Relaxed structures: Cmmm Ta5B6(111) on Pm-3m YPt3(100)

2 cells of Ta5B6(111) on 6 of YPt3(100), with [10-1] along [012]; the film is strained by +0.8% and −3.6% in the plane and +0.8% along its normal. The learned potential PET-MAD placed the film on the substrate, for up to three pairs of terminations. DFT then relaxed up to 6 Å on each side of the interface, with the rest of the substrate held and the rest of the film rigid, and the same atoms of each slab alone.

The strained slab of Cmmm Ta5B6(111) alone (72 B and 60 Ta atoms), relaxed in r2SCAN+rVV10:
132
Lattice="4.0882 8.1764 0 -8.1764 8.1764 0 0 0 26.88" pbc="T T F"
B -0.455 4.2 6.956
B 1.589 8.288 6.956
B 1.027 3.442 7.112
B 3.071 7.53 7.112
Ta -0.749 1.775 7.165
Ta 1.295 5.863 7.165
B -1.976 3.756 7.638
B -3.583 7.189 7.645
B 0.069 7.844 7.638
B -1.539 11.277 7.645
Ta -4.075 4.868 7.724
Ta -2.031 8.956 7.724
Ta -1.474 6.084 7.896
Ta 0.57 10.172 7.896
B -6.755 10.185 8.033
B -4.711 14.273 8.033
B -5.164 6.831 8.363
Ta -7.297 7.894 8.384
B -3.12 10.919 8.363
Ta -5.253 11.983 8.384
Ta -4.684 9.116 8.592
Ta -2.64 13.204 8.592
B -1.642 2.339 9.182
B 0.402 6.428 9.182
B -0.104 1.56 9.347
Ta 0.133 3.978 9.298
B 1.94 5.648 9.347
Ta 2.177 8.066 9.298
B -4.788 5.315 9.895
B -2.744 9.404 9.895
Ta -3.173 7.059 9.954
Ta -1.129 11.147 9.954
Ta -2.645 4.205 10.106
Ta -0.601 8.293 10.106
B -1.026 5.941 10.192
B 1.018 10.029 10.192
B -8.018 8.37 10.56
Ta -6.402 10.103 10.624
B -5.974 12.458 10.56
Ta -4.357 14.191 10.624
Ta -5.872 7.236 10.804
Ta -3.828 11.324 10.804
B -4.239 8.982 10.884
B -2.195 13.07 10.884
B -0.764 4.581 11.444
B 1.28 8.669 11.444
Ta -1.016 2.138 11.528
Ta 1.028 6.226 11.528
B 0.78 3.794 11.619
B 2.825 7.883 11.619
B -3.917 7.569 12.149
B -1.873 11.657 12.149
Ta -4.319 5.203 12.213
Ta -2.275 9.291 12.213
Ta -1.756 6.444 12.394
Ta 0.288 10.533 12.394
B -2.173 4.087 12.463
B -0.129 8.176 12.463
B 1.035 2.45 12.844
B 3.079 6.539 12.844
Ta -7.561 8.268 12.916
Ta -5.517 12.356 12.916
Ta -5.001 9.484 13.096
Ta -2.957 13.572 13.096
B -5.409 7.12 13.164
B -3.365 11.208 13.164
B -1.922 2.728 13.704
B 0.123 6.816 13.704
Ta -0.134 4.386 13.793
Ta 1.91 8.474 13.793
B -0.388 1.954 13.88
B 1.656 6.042 13.88
B -5.075 5.74 14.418
B -3.031 9.829 14.418
Ta -3.441 7.465 14.488
Ta -1.397 11.553 14.488
Ta -2.925 4.591 14.668
B -1.3 6.322 14.739
Ta -0.881 8.68 14.668
B 0.744 10.411 14.739
B -0.143 0.597 15.107
B 1.901 4.686 15.107
Ta -6.691 10.505 15.181
Ta -4.646 14.593 15.181
Ta -6.168 7.647 15.355
B -4.532 9.375 15.426
Ta -4.124 11.735 15.355
B -2.487 13.464 15.426
B -1.048 4.972 15.979
B 0.996 9.06 15.979
Ta -1.305 2.541 16.081
B 0.481 4.189 16.149
Ta 0.739 6.629 16.081
B 2.525 8.277 16.149
B -4.204 7.968 16.684
B -2.16 12.056 16.684
Ta -4.613 5.608 16.763
Ta -2.569 9.696 16.763
Ta -2.059 6.836 16.904
Ta -0.014 10.924 16.904
B -2.473 4.468 17.016
B -0.428 8.556 17.016
B 0.721 2.816 17.39
B 2.765 6.904 17.39
Ta -7.851 8.631 17.425
Ta -5.806 12.719 17.425
Ta -5.303 9.883 17.602
Ta -3.259 13.971 17.602
B -5.712 7.525 17.688
B -3.668 11.613 17.688
Ta -0.427 4.78 18.3
Ta 1.617 8.868 18.3
B -2.228 3.127 18.384
B -0.184 7.216 18.384
B -0.706 2.334 18.544
B 1.338 6.422 18.544
Ta -3.748 7.837 18.974
Ta -1.704 11.925 18.974
B -5.36 6.087 19.092
B -3.316 10.175 19.092
Ta -3.205 5.014 19.16
B -1.657 6.754 19.221
Ta -1.161 9.102 19.16
B 0.388 10.843 19.221
B -0.367 0.936 19.607
B 1.677 5.025 19.607
Ta 1.21 2.705 19.664
Ta 3.254 6.793 19.664
Ta -6.454 8.013 19.842
Ta -4.41 12.102 19.842
B -4.888 9.784 19.903
B -2.844 13.873 19.903
